Relaxed structures from a DFT study of the reaction SiHCl(g) → SiHCl* (addition to dangling bonds; the Si atom bridges the two sites) at an atom of a step's edge and the lower terrace's nearest (bare C and bare Si) on otherwise H-covered 4H-SiC(0001) with bilayer steps

They can include metastable forms and reference structures, such as a clean host or a free molecule. Learned potentials proposed many of the starting structures, and made any amorphous part.

A slab (C80ClH63Si81), relaxed in r2SCAN+rVV10 with the first 96 atoms held:
225
Lattice="12.2996 0 0 0 21.3035 0 0 0 22.5" pbc="T T F"
H 0 1.775 6
H 3.075 1.775 6
H 6.15 1.775 6
H 9.225 1.775 6
H 1.537 4.438 6
H 4.612 4.438 6
H 7.687 4.438 6
H 10.762 4.438 6
H 0 7.101 6
H 3.075 7.101 6
H 6.15 7.101 6
H 9.225 7.101 6
H 1.537 9.764 6
H 4.612 9.764 6
H 7.687 9.764 6
H 10.762 9.764 6
H 0 12.427 6
H 3.075 12.427 6
H 6.15 12.427 6
H 9.225 12.427 6
H 1.537 15.09 6
H 4.612 15.09 6
H 7.687 15.09 6
H 10.762 15.09 6
H 0 17.753 6
H 3.075 17.753 6
H 6.15 17.753 6
H 9.225 17.753 6
H 1.537 20.416 6
H 4.612 20.416 6
H 7.687 20.416 6
H 10.762 20.416 6
C 0 1.775 7.08
C 3.075 1.775 7.08
C 6.15 1.775 7.08
C 9.225 1.775 7.08
C 1.537 4.438 7.08
C 4.612 4.438 7.08
C 7.687 4.438 7.08
C 10.762 4.438 7.08
C 0 7.101 7.08
C 3.075 7.101 7.08
C 6.15 7.101 7.08
C 9.225 7.101 7.08
C 1.537 9.764 7.08
C 4.612 9.764 7.08
C 7.687 9.764 7.08
C 10.762 9.764 7.08
C 0 12.427 7.08
C 3.075 12.427 7.08
C 6.15 12.427 7.08
C 9.225 12.427 7.08
C 1.537 15.09 7.08
C 4.612 15.09 7.08
C 7.687 15.09 7.08
C 10.762 15.09 7.08
C 0 17.753 7.08
C 3.075 17.753 7.08
C 6.15 17.753 7.08
C 9.225 17.753 7.08
C 1.537 20.416 7.08
C 4.612 20.416 7.08
C 7.687 20.416 7.08
C 10.762 20.416 7.08
Si 0 0 7.707
Si 3.075 0 7.707
Si 6.15 0 7.707
Si 9.225 0 7.707
Si 1.537 2.663 7.707
Si 4.612 2.663 7.707
Si 7.687 2.663 7.707
Si 10.762 2.663 7.707
Si 0 5.326 7.707
Si 3.075 5.326 7.707
Si 6.15 5.326 7.707
Si 9.225 5.326 7.707
Si 1.537 7.989 7.707
Si 4.612 7.989 7.707
Si 7.687 7.989 7.707
Si 10.762 7.989 7.707
Si 0 10.652 7.707
Si 3.075 10.652 7.707
Si 6.15 10.652 7.707
Si 9.225 10.652 7.707
Si 1.537 13.315 7.707
Si 4.612 13.315 7.707
Si 7.687 13.315 7.707
Si 10.762 13.315 7.707
Si 0 15.978 7.707
Si 3.075 15.978 7.707
Si 6.15 15.978 7.707
Si 9.225 15.978 7.707
Si 1.537 18.641 7.707
Si 4.612 18.641 7.707
Si 7.687 18.641 7.707
Si 10.762 18.641 7.707
C 3.073 0.01 9.547
C 6.148 0.011 9.547
C 9.222 0.01 9.547
C 12.298 0.009 9.547
C 1.533 2.652 9.578
C 4.609 2.656 9.579
C 7.682 2.658 9.58
C 10.757 2.652 9.578
C 3.068 5.3 9.6
C 6.143 5.31 9.607
C 9.217 5.302 9.602
C 12.291 5.295 9.599
C 1.524 7.958 9.593
C 4.603 7.97 9.602
C 7.678 7.975 9.603
C 10.752 7.969 9.602
C 3.061 10.623 9.588
C 6.14 10.639 9.594
C 9.217 10.647 9.607
C 12.288 10.643 9.604
C 4.635 13.318 9.592
C 7.71 13.326 9.579
C 10.779 13.32 9.596
C 0.011 15.988 9.601
C 3.081 15.992 9.6
C 6.155 15.995 9.601
C 9.231 15.995 9.601
C 1.581 13.297 9.658
C 1.54 18.678 9.65
C 4.614 18.679 9.65
C 7.688 18.679 9.65
C 10.765 18.677 9.65
Si 3.072 1.762 10.172
Si 6.145 1.763 10.173
Si 9.219 1.762 10.173
Si 12.295 1.76 10.172
Si 1.53 4.403 10.229
Si 4.606 4.409 10.232
Si 7.677 4.412 10.233
Si 10.752 4.403 10.229
Si 3.063 7.068 10.228
Si 6.137 7.084 10.241
Si 9.212 7.072 10.234
Si 12.284 7.061 10.229
Si 1.514 9.729 10.22
Si 4.592 9.746 10.226
Si 10.748 9.745 10.242
Si 7.675 9.752 10.239
Si 0.01 12.421 10.222
Si 6.182 12.426 10.167
Si 9.236 12.431 10.203
Si 1.551 15.098 10.232
Si 4.62 15.098 10.215
Si 7.694 15.1 10.213
Si 10.77 15.1 10.215
Si 0.004 17.769 10.245
Si 3.078 17.771 10.245
Si 6.152 17.773 10.246
Si 9.227 17.773 10.246
Si 3.159 12.373 10.286
Si 1.536 20.5 10.259
Si 4.611 20.501 10.259
Si 7.685 20.501 10.259
Si 10.76 20.5 10.259
H 6.241 12.438 11.64
H 12.276 12.436 11.715
H 9.227 12.471 11.694
H 1.55 15.127 11.723
H 4.61 15.087 11.705
H 7.691 15.08 11.702
H 10.768 15.092 11.705
H 0.002 17.732 11.736
H 3.078 17.734 11.736
H 6.151 17.736 11.737
H 9.226 17.736 11.737
C 3.069 1.599 12.049
C 6.141 1.602 12.049
C 9.212 1.601 12.049
C 12.291 1.596 12.048
C 1.525 4.303 12.117
C 4.599 4.317 12.12
C 7.664 4.324 12.122
C 10.743 4.299 12.117
C 3.05 7.011 12.114
C 9.196 7.009 12.122
C 12.268 6.981 12.115
C 6.105 7.068 12.134
C 1.471 9.61 12.085
C 10.725 9.639 12.117
C 7.648 9.677 12.117
C 4.514 9.796 12.117
Si 1.531 0.53 12.349
Si 4.606 0.531 12.349
Si 7.677 0.531 12.349
Si 10.752 0.532 12.349
H 1.398 10.619 12.501
H 7.686 10.7 12.517
H 10.745 10.652 12.542
Si 3.907 11.568 12.569
Si 3.064 3.377 12.72
Si 6.134 3.381 12.721
Si 9.203 3.38 12.721
Si 12.285 3.373 12.719
Si 1.514 6.095 12.731
Si 4.589 6.116 12.737
Si 7.648 6.129 12.739
Si 10.73 6.089 12.733
Si 3.026 8.791 12.734
Si 9.18 8.788 12.749
Si 12.252 8.75 12.736
Si 6.071 8.89 12.756
H 2.779 11.451 13.521
H 1.532 21.214 13.701
H 4.606 21.214 13.701
H 7.678 21.214 13.701
H 10.751 21.216 13.701
Cl 5.171 12.647 13.824
H 3.063 3.363 14.21
H 6.133 3.363 14.211
H 9.204 3.365 14.211
H 12.285 3.361 14.209
H 1.518 6.108 14.222
H 4.579 6.117 14.228
H 7.653 6.129 14.23
H 10.734 6.099 14.225
H 3.045 8.796 14.222
H 9.181 8.79 14.239
H 12.276 8.766 14.226
H 6.058 8.879 14.244
